Relaxed surfaces of V5GeSi2 (I4/mcm)

Miller indices refer to the conventional cell with roughly a = 6.2 Å, c = 10.9 Å. A slab's termination, or an adsorbate's site, needn't be the most stable one. Unless it was free, the lattice is the bulk crystal's, which may come from another functional.

A (112) slab (6 Ge, 12 Si and 30 V atoms), relaxed in PBEsol with the first 16 atoms held:
48
Lattice="7.0137 0 0 0 8.7216 0 0 0 23.9809" pbc="T T F"
V 0.826 6.541 10.695
Ge 2.151 0 10.784
Ge 2.151 4.361 10.784
Si 5.658 5.374 10.784
Si 5.658 7.709 10.784
V 3.476 6.541 10.873
Si 4.932 2.18 11.699
V 6.953 0.754 11.812
V 6.953 3.607 11.812
V 2.538 2.18 12.055
V 4.302 0 12.492
V 4.302 4.361 12.492
V 6.066 6.541 12.929
V 1.652 5.115 13.172
V 1.652 7.967 13.172
Si 3.673 6.541 13.285
Si 1.378 1.009 7.24
Si 1.378 3.352 7.24
Ge 4.919 4.362 7.399
Ge 4.919 8.72 7.399
V 3.561 2.18 7.725
V 6.182 2.18 7.67
Si 0.711 6.541 8.112
V 2.65 5.086 8.45
V 2.65 7.996 8.45
V 5.214 6.541 8.675
V 0.003 4.368 8.993
V 0.003 8.715 8.993
V 1.772 2.18 9.494
V 4.348 0.772 9.77
V 4.348 3.589 9.77
Si 6.421 2.18 9.939
V 5.119 2.18 14.058
Ge 6.483 0.025 14.164
Si 2.927 1.016 14.196
Si 2.927 3.345 14.196
Ge 6.483 4.336 14.164
V 0.782 2.18 14.378
V 4.295 5.026 15.121
V 4.295 8.057 15.121
V 6.932 6.541 15.25
Si 2.359 6.541 15.464
V 1.491 0.065 15.838
V 1.491 4.296 15.838
V 5.841 1.078 16.349
V 3.445 2.18 16.252
V 5.841 3.283 16.349
Si 1.003 2.18 16.998

A (112) slab (6 Ge, 12 Si and 30 V atoms), relaxed in PBEsol:
48
Lattice="7.0137 0 0 0 8.7216 0 0 0 24.8063" pbc="T T F"
V 4.509 8.526 7.529
Si 3.61 6.34 7.857
V 6.024 6.615 8.076
V 1.433 5.237 8.242
V 1.646 7.822 8.153
Si 2.908 1.091 8.713
Si 3.006 3.417 8.675
Ge 6.305 4.243 8.822
Ge 6.538 0.149 8.938
V 0.791 2.294 9.229
V 5.079 2.133 9.372
V 4.255 8.011 9.892
V 4.251 5.08 10.028
Si 2.306 6.542 10
V 6.793 6.549 10.263
V 1.609 0.037 10.636
V 1.567 4.345 10.617
V 3.332 2.182 11.028
V 5.949 3.639 11.341
V 5.953 0.761 11.359
Si 0.992 2.194 11.546
Ge 3.742 0.03 12.403
Ge 3.742 4.326 12.403
Si 0.235 5.369 12.403
V 2.432 6.544 12.356
Si 0.235 7.732 12.403
V 5.052 6.544 12.451
Si 6.492 2.194 13.26
V 1.532 0.761 13.447
V 1.535 3.639 13.465
V 4.152 2.182 13.778
V 5.875 0.037 14.171
V 5.918 4.345 14.189
V 0.692 6.549 14.543
V 3.234 5.08 14.778
Si 5.179 6.542 14.806
V 3.229 8.011 14.915
V 2.406 2.133 15.435
V 6.693 2.294 15.578
Ge 0.946 0.149 15.869
Ge 1.18 4.243 15.985
Si 4.576 1.091 16.093
Si 4.479 3.417 16.131
V 6.051 5.237 16.564
V 1.46 6.615 16.73
V 5.839 7.822 16.654
Si 3.875 6.34 16.95
V 2.976 8.526 17.278

A (213) slab (10 Ge, 20 Si and 50 V atoms), relaxed in PBEsol with the first 26 atoms held:
80
Lattice="7.0137 0 0 2.7114 13.5209 0 0 0 25.0248" pbc="T T F"
Ge 6.454 11.364 10.585
V 1.591 6.713 11.135
Ge 3.742 2.063 11.686
V 4.242 11.834 11.77
Si 7.249 3.043 11.942
V 5.954 7.271 11.984
Si 9.234 13.243 12.02
V 3.355 8.713 12.109
V 2.417 4.195 12.151
V 8.605 10.933 12.237
V 5.067 4.15 12.323
V 6.841 13.153 12.365
V 1.53 1.073 12.49
Si 7.249 5.302 12.532
Si 7.975 8.623 12.454
V 5.954 10.031 12.704
Ge 3.742 6.282 12.788
V 5.893 1.631 13.339
Ge 3.742 10.501 13.889
V 1.53 6.752 13.973
Si 7.249 11.481 14.145
V 3.243 2.189 14.187
Si 6.523 8.161 14.223
V 7.657 3.63 14.312
V 5.893 5.851 14.44
V 9.431 12.633 14.354
Ge 9.213 12.196 7.274
Si 4.954 9.894 7.365
Si 5.652 13.166 7.375
V 7.067 8.687 7.729
Si 2.968 1.946 7.827
V 1.488 3.87 7.822
Si 3.626 5.245 7.812
V 4.461 7.557 7.906
V 6.105 5.369 7.97
V 2.491 9.839 8.022
V 0.754 0.741 8.066
V 6.933 11.214 8.143
V 5.11 0.613 8.216
Ge 6.334 2.835 8.188
V 1.577 6.66 8.434
V 4.286 11.785 8.838
V 4.219 3.342 9.476
Ge 6.448 7.168 9.586
Si 2.961 8.131 9.696
V 3.33 0.291 9.849
Si 2.278 4.811 9.827
V 8.641 12.358 9.781
V 1.57 2.493 9.929
V 5.124 9.303 9.872
V 6.804 4.687 10.135
V 7.78 9.249 10.114
V 4.252 6.157 10.241
Si 0.978 0.149 10.29
Si 2.966 10.394 10.33
V 5.944 1.593 10.47
V 4.152 8.062 14.619
V 5.075 12.561 14.619
Si 5.2 3.521 14.656
V 8.579 9.501 14.681
Si 4.521 0.212 14.759
Ge 1.059 1.187 14.919
V 3.241 4.959 15.048
V 5.937 10.073 15.628
V 5.915 1.64 16.038
Ge 8 5.52 16.16
V 2.386 7.637 16.34
V 3.262 10.647 16.315
V 6.737 7.678 16.442
V 3.023 0.699 16.546
V 1.512 3.068 16.491
V 7.71 12.032 16.451
Si 4.591 6.48 16.606
V 5.848 4.45 16.697
V 3.121 13.156 16.745
Si 3.947 2.929 16.783
Si 4.557 8.749 17.133
Si 5.242 11.926 17.124
Ge 8.042 9.672 17.207
V 2.994 4.986 17.493

A (110) slab (12 Ge, 24 Si and 60 V atoms), relaxed in PBEsol with the first 38 atoms held:
96
Lattice="7.0137 0 0 3.182 13.6618 0 0 0 27.6424" pbc="T T F"
Si 5.658 1.708 11.382
Si 7.249 8.539 11.382
V 1.652 4.095 11.641
V 4.242 6.151 11.641
V 3.243 10.926 11.641
V 5.833 12.982 11.641
V 0 0 12.395
Ge 2.151 1.708 12.395
V 4.302 3.415 12.395
Ge 6.454 5.123 12.395
V 1.591 6.831 12.395
Ge 3.742 8.539 12.395
V 5.893 10.246 12.395
Ge 8.045 11.954 12.395
V 4.363 0.68 13.149
V 6.953 2.736 13.149
V 5.954 7.511 13.149
V 8.544 9.567 13.149
Si 2.947 5.123 13.408
Si 4.538 11.954 13.408
V 1.764 0.437 14.576
Si 6.384 0.793 14.576
Si 4.932 2.622 14.576
V 2.538 2.978 14.576
V 5.128 5.034 14.576
V 7.779 5.212 14.576
V 3.355 7.268 14.576
Si 7.975 7.624 14.576
Si 6.523 9.453 14.576
V 4.129 9.809 14.576
V 6.719 11.865 14.576
V 9.37 12.043 14.576
Si 2.947 5.123 15.743
Si 4.538 11.954 15.743
V 4.363 0.68 16.002
V 6.953 2.736 16.002
V 5.954 7.511 16.002
V 8.544 9.567 16.002
V 6.983 2.762 7.736
V 8.574 9.593 7.736
Ge 2.248 1.732 7.945
Ge 6.496 5.214 7.943
Ge 3.839 8.563 7.945
Ge 8.087 12.045 7.943
V 0.174 0.096 8.086
V 4.433 3.565 8.085
V 1.765 6.927 8.086
V 6.024 10.395 8.085
Si 5.352 1.466 8.823
Si 6.943 8.297 8.823
V 1.552 4.018 8.991
V 4.439 6.309 9.041
V 3.143 10.849 8.991
V 6.03 13.14 9.041
V 0.798 1.651 10.183
V 6.09 3.819 10.181
Si 3.704 4.233 10.201
Si 2.252 6.063 10.202
V 2.389 8.482 10.183
V 7.681 10.65 10.181
Si 5.295 11.064 10.201
Si 3.843 12.894 10.202
V 3.461 1.844 10.264
V 6.884 6.369 10.263
V 5.052 8.675 10.264
V 8.475 13.2 10.263
Ge 2.165 1.705 16.706
Ge 6.454 5.137 16.706
Ge 3.756 8.536 16.706
Ge 8.045 11.968 16.706
V 4.284 3.429 16.809
V 1.6 6.81 16.809
V 5.875 10.26 16.809
V 3.191 13.641 16.809
V 1.666 4.107 17.543
V 3.257 10.938 17.543
V 4.229 6.141 17.611
V 5.82 12.972 17.611
Si 5.624 1.681 17.784
Si 7.215 8.512 17.784
V 0.813 1.624 18.743
V 6.069 3.839 18.743
V 2.404 8.455 18.743
V 7.66 10.67 18.743
V 3.449 1.86 18.835
V 6.897 6.353 18.836
V 5.04 8.691 18.835
V 8.488 13.184 18.836
Si 3.672 4.216 19.207
Si 2.227 6.036 19.208
Si 5.263 11.047 19.207
Si 3.818 12.867 19.208
V 1.203 3.739 19.838
V 2.794 10.57 19.838
Si 5.736 1.769 20.136
Si 7.327 8.6 20.136

A (310) slab (12 Ge, 24 Si and 60 V atoms), relaxed in PBEsol:
96
Lattice="10.9864 0 0 -5.4932 9.7511 0 0 0 25.217" pbc="T T F"
Si 0 1.908 7.162
Si 0 5.3 7.437
Si 5.493 0.448 7.522
Ge -2.839 7.889 7.649
Ge 2.839 7.889 7.649
V 3.801 2.226 7.666
V 7.185 2.226 7.666
V 0 7.714 7.743
V 5.493 7.923 7.734
Si 5.493 3.931 7.765
V 3.334 5.343 7.776
V 7.652 5.343 7.776
V 1.626 0.425 8.208
V 9.361 0.425 8.208
V -1.664 3.469 8.238
V 1.664 3.469 8.238
Si 5.493 5.92 9.027
V -1.642 6.198 9.308
V 1.642 6.198 9.308
V -1.625 9.415 9.295
V 1.625 9.415 9.295
V 5.493 1.973 9.532
V 0 1.965 9.688
Si 0 4.411 9.703
Si 5.493 9.293 9.652
Ge 2.774 1.932 9.85
Ge 8.212 1.932 9.85
V 3.873 4.268 9.915
V 7.113 4.268 9.915
V -3.873 7.489 10.005
V 3.873 7.489 10.005
Si 0 7.751 10.128
Si 5.493 0.104 11.147
V 1.648 0.261 11.345
V 9.339 0.261 11.345
V -1.619 3.601 11.344
V 1.619 3.601 11.344
Si 5.493 3.389 11.513
V 5.493 5.819 11.573
Ge -2.744 5.869 11.587
V 0 5.857 11.646
Ge 2.744 5.869 11.587
Si 5.493 8.214 11.712
V -1.653 8.165 11.932
V 1.653 8.165 11.932
V 3.858 1.619 12.069
V 7.128 1.619 12.069
Si 0 1.884 12.075
Si 0 3.967 13.142
V 3.858 4.231 13.148
V 7.128 4.231 13.148
V -3.841 7.437 13.285
V 3.841 7.437 13.285
Si 0 7.388 13.505
V 5.493 0.032 13.644
Ge -2.749 9.733 13.63
Ge 2.749 9.733 13.63
V 5.493 9.745 13.571
Si 5.493 2.462 13.704
V 1.619 2.25 13.873
V 9.368 2.25 13.873
V -1.648 5.59 13.872
V 1.648 5.59 13.872
Si 5.493 5.747 14.07
Si 5.493 7.85 15.089
V -1.62 8.112 15.212
V 1.62 8.112 15.212
V 3.873 1.582 15.302
V 7.113 1.582 15.302
Ge 2.774 3.918 15.367
Ge 8.212 3.918 15.367
Si 0 1.439 15.514
V 0 3.886 15.529
Si 0 6.309 15.565
V 5.493 3.877 15.685
V 3.868 6.187 15.922
V 7.119 6.187 15.922
V -3.851 9.404 15.909
V 3.851 9.404 15.909
Si 0 9.681 16.19
V 1.664 2.382 16.979
V 9.323 2.382 16.979
V -1.626 5.425 17.009
V 1.626 5.425 17.009
V 3.334 0.507 17.441
V 7.652 0.507 17.441
Si 5.493 1.919 17.452
V 0 7.678 17.483
V 5.493 7.888 17.474
V 3.801 3.625 17.551
V 7.185 3.625 17.551
Ge -2.654 7.713 17.568
Ge 2.654 7.713 17.568
Si 5.493 5.402 17.695
Si 0 0.55 17.78
Si 0 3.943 18.055

A (102) slab (10 Ge, 20 Si and 50 V atoms), relaxed in PBEsol:
80
Lattice="6.1671 0 0 0 16.5177 0 0 0 23.8915" pbc="T T F"
Si 2.176 4.288 7.091
Si 3.991 12.547 7.091
V 1.973 1.756 7.511
V 4.194 10.015 7.511
Ge 3.197 7.751 7.731
Ge 2.97 16.01 7.731
V 1.11 6.289 7.944
V 5.057 14.547 7.944
Si 3.905 3.084 8.042
V 0.004 3.788 7.958
Si 2.262 11.343 8.042
V 6.163 12.047 7.958
V 5.001 0.958 8.129
V 1.166 9.217 8.129
V 3.914 5.471 8.642
V 2.253 13.729 8.642
V 5.219 7.752 9.331
V 0.948 16.011 9.331
Si 0.678 1.987 9.377
Si 5.489 10.246 9.377
V 2.054 3.964 9.678
V 4.113 12.223 9.678
V 3.027 1.385 9.755
V 3.14 9.644 9.755
Ge 6.122 5.444 9.944
Ge 0.045 13.703 9.944
V 2.078 6.889 10.011
V 4.089 15.148 10.011
V 5.011 3.21 10.372
V 1.156 11.469 10.372
Si 5.26 0.724 10.488
Si 0.907 8.983 10.488
V 4.046 5.434 11.358
Si 3.91 7.928 11.365
V 2.121 13.693 11.358
Si 2.258 16.187 11.365
V 0.969 1.687 11.785
V 5.199 9.945 11.785
Ge 3.005 3.178 11.946
V 0 7.307 11.946
Ge 3.163 11.437 11.946
V 0 15.566 11.946
V 0.969 4.669 12.107
V 5.199 12.928 12.107
V 4.046 0.922 12.534
Si 2.258 6.686 12.526
V 2.121 9.18 12.534
Si 3.91 14.945 12.526
Si 5.26 5.632 13.403
Si 0.907 13.891 13.403
V 5.011 3.146 13.52
V 1.156 11.405 13.52
Ge 6.122 0.912 13.947
V 4.089 7.726 13.881
Ge 0.045 9.171 13.947
V 2.078 15.984 13.881
V 3.027 4.971 14.137
V 3.14 13.23 14.137
V 2.054 2.392 14.213
V 4.113 10.651 14.213
Si 0.678 4.369 14.514
Si 5.489 12.628 14.514
V 0.948 6.863 14.561
V 5.219 15.122 14.561
V 3.914 0.885 15.25
V 2.253 9.144 15.25
Si 3.905 3.272 15.85
V 5.001 5.398 15.762
Si 2.262 11.53 15.85
V 1.166 13.657 15.762
V 1.11 0.067 15.948
V 0.004 2.568 15.934
V 5.057 8.326 15.948
V 6.163 10.827 15.934
Ge 2.97 6.864 16.16
Ge 3.197 15.123 16.16
V 1.973 4.6 16.38
V 4.194 12.859 16.38
Si 2.176 2.068 16.8
Si 3.991 10.327 16.8

A (114) slab (10 Ge, 20 Si and 50 V atoms), relaxed in PBEsol with the first 26 atoms held:
80
Lattice="8.7216 0 0 4.3608 10.3074 0 0 0 26.0152" pbc="T T F"
V 9.476 9.344 11.003
V 12.328 9.344 11.003
V 2.18 2.685 11.289
Si 6.541 5.76 11.306
V 6.541 8.137 11.763
Si 3.348 4.773 11.928
Si 9.734 4.773 11.928
V 6.541 1.408 12.093
Si 6.541 3.785 12.55
V 10.902 6.86 12.567
V 0.754 0.201 12.853
V 3.607 0.201 12.853
V 4.361 2.928 13.09
V 8.722 2.928 13.09
Ge 4.361 8.081 13.09
Ge 8.722 8.081 13.09
V 5.115 5.654 13.327
V 7.967 5.654 13.327
Si 2.18 2.071 13.63
V 10.902 9.302 13.613
V 2.18 4.447 14.087
Si 5.374 1.083 14.252
Si 7.709 1.083 14.252
V 6.541 8.026 14.417
Si 2.18 0.095 14.874
V 6.541 3.17 14.891
Si 5.369 1.795 7.249
Si 7.714 1.795 7.249
V 6.541 8.985 7.614
Si 2.18 1.093 7.728
V 6.541 3.671 8.392
Ge 4.395 5.155 8.38
Ge 8.688 5.155 8.38
V 3.686 7.527 8.392
V 9.396 7.527 8.392
V 0.103 0.062 8.497
V 4.258 0.062 8.497
Si 10.902 9.487 8.511
V 3.653 2.714 8.8
V 9.429 2.714 8.8
V 6.541 6.366 9.046
V 6.541 1.449 9.516
Si 5.39 8.494 9.633
Si 7.693 8.494 9.633
V 2.18 5.016 9.69
V 2.18 0.285 10.212
Si 10.902 7.525 10.216
V 5.11 3.862 10.521
V 7.972 3.862 10.521
V 4.356 6.623 10.725
V 8.726 6.623 10.725
Ge 4.363 1.44 10.807
Ge 8.72 1.44 10.807
V 3.556 6.815 15.208
V 9.527 6.815 15.208
Ge 4.358 4.416 15.363
Ge 8.724 4.416 15.363
V 4.364 9.544 15.476
V 8.719 9.544 15.476
V 3.603 2.005 15.673
V 9.479 2.005 15.673
V 6.541 5.546 16.028
Si 10.902 8.692 15.979
V 6.541 0.92 16.515
V 2.18 4.461 16.641
Si 5.383 7.643 16.554
Si 7.699 7.643 16.554
V 6.541 9.806 17.145
V 5.166 3.126 17.319
V 7.917 3.126 17.319
V 2.18 2.24 17.656
V 4.435 5.719 17.652
V 8.647 5.719 17.652
Si 10.902 6.718 17.656
V 3.709 8.67 17.782
V 9.373 8.67 17.782
Ge 4.311 0.753 17.855
Ge 8.772 0.753 17.855
Si 6.541 4.744 18.517
V 6.541 7.155 18.561

A (101) slab (4 Ge, 8 Si and 20 V atoms), relaxed in PBEsol with the first 13 atoms held:
32
Lattice="6.1671 0 0 -3.0836 6.2995 0 0 0 25.0352" pbc="T T F"
V 2.075 5.738 10.657
Si 0.826 3.685 10.938
V -1.008 5.216 11.587
V 1.008 1.345 11.728
V 3.084 3.281 11.658
Si -0.826 2.877 12.377
V 4.092 0.823 12.658
Ge 3.084 5.676 13.002
V 1.008 4.229 13.346
Si 2.258 2.175 13.626
V 0 1.771 14.346
V 4.092 3.707 14.276
V -1.008 6.136 14.416
V 4.211 3.588 7.563
Ge 0.198 2.458 7.66
Si 2.268 5.147 8.008
V 4.284 1.052 8.181
V 0.006 4.775 8.901
V 0.946 0.451 9.004
V 2.169 2.876 9.133
Si 3.915 4.448 9.705
V -1.026 2.301 9.991
Ge 3.064 0.841 10.32
Si 3.882 1.319 15.009
V 2.135 5.659 15.36
Ge 0.058 4.161 15.749
V 2.214 2.828 15.989
Si 0.923 0.781 16.536
V 3.91 4.545 16.694
V 5.076 2.153 16.771
V 3.214 0.157 16.958
Si 2.365 6.077 17.874

A (103) slab (8 Ge, 16 Si and 40 V atoms), relaxed in PBEsol with the first 24 atoms held:
64
Lattice="6.1671 0 0 -3.0836 10.7587 0 0 0 26.9091" pbc="T T F"
V 3.084 2.958 11.335
V 4.092 5.587 11.698
Si 0.826 2.248 11.757
V 1.008 9.354 12.003
Ge 0 7.012 12.123
V 1.008 4.669 12.242
Si 3.909 1.017 12.488
V -2.075 8.437 12.548
V 0 0.307 12.91
V 5.159 2.935 13.272
Si -0.826 10.356 13.331
V 2.075 6.703 13.578
Ge 3.084 4.361 13.697
V 2.075 2.018 13.817
V -1.008 5.786 14.122
Si 2.258 9.124 14.063
V 0 8.414 14.484
V 4.092 0.284 14.846
Si 3.909 7.704 14.906
V 1.008 4.052 15.152
Ge 0 1.709 15.272
V -2.075 10.125 15.391
Si 0.826 6.473 15.637
V 4.092 3.134 15.697
Ge -0.036 4.165 7.363
V -1.088 6.428 7.491
Si -0.887 8.988 7.505
V 2.004 5.628 7.944
V 5.494 1.693 8.079
Si 0.829 7.66 8.296
V 3.094 8.397 8.31
V 1.093 0.028 8.717
Ge 3.075 1.597 8.881
V 4.133 3.901 8.946
V 0.969 9.965 9.115
V 0.961 2.892 9.326
Si 3.811 6.356 9.387
V -0.027 5.671 9.655
V -0.983 8.257 10.052
Si 2.215 4.865 10.183
V 5.149 1.25 10.412
V 1.974 7.351 10.578
Ge 3.062 9.645 10.595
Si -0.799 3.69 10.923
V 2.088 0.321 10.961
V 3.098 5.75 16.102
Si -0.781 5.064 16.545
V 2.075 8.425 16.458
V 2.01 1.344 16.847
Ge -0.039 9.842 16.788
V -1.001 7.521 16.947
Si 2.294 3.705 17.114
V 5.078 0.523 17.276
V 0.015 3.074 17.628
V 1.222 5.675 17.915
V -2.258 9.612 18.095
Si 3.975 2.373 18.419
V 3.951 4.821 18.396
Ge 3.179 7.177 18.533
V 1.046 8.586 18.578
V 2.901 0.305 19.043
Si 0.631 1.174 19.053
V 1.867 3.23 19.334
Si 2.072 10.404 19.715

A (111) slab (12 Ge, 24 Si and 60 V atoms), relaxed in PBEsol:
96
Lattice="8.7216 0 0 -4.3608 11.8203 0 0 0 26.8634" pbc="T T F"
Si 2.212 1.374 7.344
Ge -0.022 4.415 7.467
V -3.497 11.19 7.987
V -0.856 11.157 8.006
Si 7.692 0.929 8.079
Si 5.361 0.968 8.077
V 6.558 3.237 8.245
V 0.145 6.776 8.451
V 4.257 6.786 8.507
V -2.177 8.524 8.582
V 2.17 4.556 8.698
Si -2.166 6.105 8.887
V 0.696 2.429 9.003
V 3.64 2.412 9.092
V 2.163 10.743 9.106
Ge 0.137 9.237 9.214
Ge 4.215 9.264 9.171
Si 2.176 0.507 9.564
V 2.192 7.944 9.838
V -0.746 4.359 9.942
V 5.077 4.379 9.864
V 6.557 1.852 10.223
V 4.406 0.009 10.277
V 4.312 11.817 10.276
Si 1.02 5.891 10.444
Si 3.345 5.879 10.448
V -2.182 9.904 10.427
V -0.758 7.465 10.904
V 5.115 7.481 10.867
V 2.178 3.842 11.193
Si 2.178 11.484 11.328
Ge -0.02 2.522 11.449
Si 6.52 5.563 11.436
Ge 4.403 2.544 11.461
V 2.19 1.305 11.781
V 0.754 9.454 11.772
V 3.611 9.465 11.761
Si -3.35 11.01 12.327
Si -1.006 11.011 12.325
V 2.18 6.904 12.369
V -0.025 5.111 12.475
V 4.373 5.116 12.486
V 6.549 3.37 12.557
V 5.106 0.706 13.025
V 7.981 0.708 13.021
V -2.176 8.97 13.115
Si 2.174 4.753 13.419
Ge -0.028 7.654 13.439
Ge 4.389 7.663 13.424
Si 2.187 10.565 13.444
V -2.185 6.348 13.749
V 0.74 2.789 13.842
V 3.616 2.791 13.838
V 2.173 0.127 14.307
V -0.012 10.201 14.378
V 4.386 10.206 14.388
Si -1.011 4.307 14.536
Si 5.367 4.307 14.538
V 2.181 8.413 14.494
V 6.532 2.191 15.082
V 0.75 5.852 15.102
V 3.607 5.863 15.091
Ge 0.02 0.975 15.414
Ge 4.318 0.952 15.403
Si -2.159 9.754 15.428
Si 2.183 3.833 15.535
V 2.183 11.475 15.671
V -0.754 7.836 15.997
V 5.119 7.853 15.96
V 6.543 5.413 16.437
Si 1.016 9.438 16.415
Si 3.341 9.426 16.419
V 2.165 1.645 16.64
V 0.049 3.5 16.588
V 4.316 3.488 16.586
V -3.615 10.958 16.921
V 2.169 7.373 17.025
V -0.716 10.938 16.999
Si 6.546 2.99 17.299
Ge 4.224 6.08 17.649
Ge 0.146 6.053 17.692
V 5.082 1.085 17.771
V 2.198 4.574 17.758
V 8.025 1.068 17.861
Si -2.195 9.212 17.976
V 2.191 10.761 18.166
V -2.184 6.793 18.282
V 0.103 8.531 18.356
V 4.216 8.541 18.412
V 2.164 0.26 18.619
Si 3.361 2.529 18.786
Si 1.029 2.568 18.785
V -0.864 4.127 18.876
V 5.217 4.16 18.858
Ge 4.383 10.902 19.396
Si 6.509 2.123 19.519

A (211) slab (8 Ge, 16 Si and 40 V atoms), relaxed in PBEsol with the first 25 atoms held:
64
Lattice="7.0137 0 0 -1.1204 11.1357 0 0 0 24.9969" pbc="T T F"
V -0.173 5.029 10.453
Ge 1.031 10.999 10.624
V 1.652 2.356 10.865
V 3.243 9.758 10.915
V 4.302 1.435 11.293
V 2.417 6.921 11.258
V 5.067 7.085 11.327
V 6.953 0.514 11.72
V 4.242 4.247 11.67
Ge 6.454 3.006 11.961
V 0.644 8.976 12.132
Si 5.264 9.304 12.272
Si 0.235 6.546 12.367
V 1.591 4.578 12.63
Si 2.947 2.61 12.893
Si 3.812 10.987 12.988
V 2.538 0.179 13.128
Ge 3.742 6.149 13.299
V 3.243 8.641 13.54
V 5.954 4.908 13.59
V 5.128 2.071 13.933
V 0.765 2.234 14.002
V 5.893 7.72 13.968
V 5.833 10.533 14.345
V 1.53 6.799 14.395
Si 5.711 1.169 7.427
V 4.722 3.345 7.471
Si -0.294 9.463 7.506
Ge -0.39 4.884 7.811
V 4.341 9.853 7.982
V 6.037 7.273 8.355
V 1.333 3.072 8.459
V 1.544 6.341 8.608
V 0.842 0.579 8.665
V 3.491 0.771 8.738
Ge 3.691 7.755 9.132
V 1.557 9.136 9.052
V 4.481 5.328 9.291
V 6.057 2.74 9.446
Si 3.631 3.006 9.522
Si 5.672 0.317 9.686
V 5.85 9.416 9.903
Si 2.219 4.709 10.232
Si 0.285 7.492 10.259
Ge 1.038 9.291 14.56
V 3.336 4.1 14.785
Si 2.885 1.644 14.996
Si 0.94 4.471 15.051
V 3.215 10.878 15.35
Si 4.536 8.856 15.556
V 5.683 3.767 15.817
V 4.135 6.429 15.759
Si -0.475 6.134 15.935
Ge 6.509 1.384 16.148
V 0.492 11.109 16.182
V -0.269 8.455 16.479
V 2.351 8.617 16.549
V 1.682 2.828 16.648
V 1.928 6.114 16.742
V 4.144 1.938 16.889
Ge 3.677 4.349 17.338
V 4.69 10.425 17.309
Si 4.476 7.972 17.718
Si 2.332 10.856 17.738

A (100) slab (8 Ge, 16 Si and 40 V atoms), relaxed in PBEsol:
64
Lattice="6.1671 0 0 0 10.9864 0 0 0 25.8275" pbc="T T F"
Si 5.384 0 7.226
Si 0.783 5.493 7.226
V 0.817 1.996 7.566
V 5.35 3.497 7.566
V 5.35 7.489 7.566
V 0.817 8.99 7.566
V 3.144 0 8.266
Ge 3.084 2.747 8.284
V 3.023 5.493 8.266
Ge 3.084 8.24 8.284
Si 0.832 0 8.995
Si 5.335 5.493 8.995
V 5.16 1.6 9.344
V 1.007 3.893 9.344
V 1.007 7.093 9.344
V 5.16 9.386 9.344
V 2.059 1.64 10.364
V 4.108 3.853 10.364
V 4.108 7.134 10.364
V 2.059 9.346 10.364
Si 3.867 0 10.551
Si 2.3 5.493 10.551
V 6.166 0 11.337
V 0.001 5.493 11.337
Ge 0 2.747 11.381
Ge 0 8.24 11.381
Si 2.247 0 12.213
Si 3.92 5.493 12.213
V 4.085 1.653 12.377
V 2.082 3.84 12.377
V 2.082 7.146 12.377
V 4.085 9.334 12.377
V 1.001 1.653 13.45
V 5.166 3.84 13.45
V 5.166 7.146 13.45
V 1.001 9.334 13.45
Si 5.331 0 13.614
Si 0.836 5.493 13.614
Ge 3.084 2.747 14.447
Ge 3.084 8.24 14.447
V 3.083 0 14.49
V 3.084 5.493 14.49
Si 0.783 0 15.277
Si 5.384 5.493 15.277
V 5.142 1.64 15.464
V 1.025 3.853 15.464
V 1.025 7.134 15.464
V 5.142 9.346 15.464
V 2.077 1.6 16.484
V 4.09 3.893 16.484
V 4.09 7.093 16.484
V 2.077 9.386 16.484
Si 3.915 0 16.833
Si 2.252 5.493 16.833
Ge 0 2.747 17.543
Ge 0 8.24 17.543
V 0.061 0 17.561
V 6.106 5.493 17.561
V 3.901 1.996 18.262
V 2.266 3.497 18.262
V 2.266 7.489 18.262
V 3.901 8.99 18.262
Si 2.3 0 18.602
Si 3.867 5.493 18.602
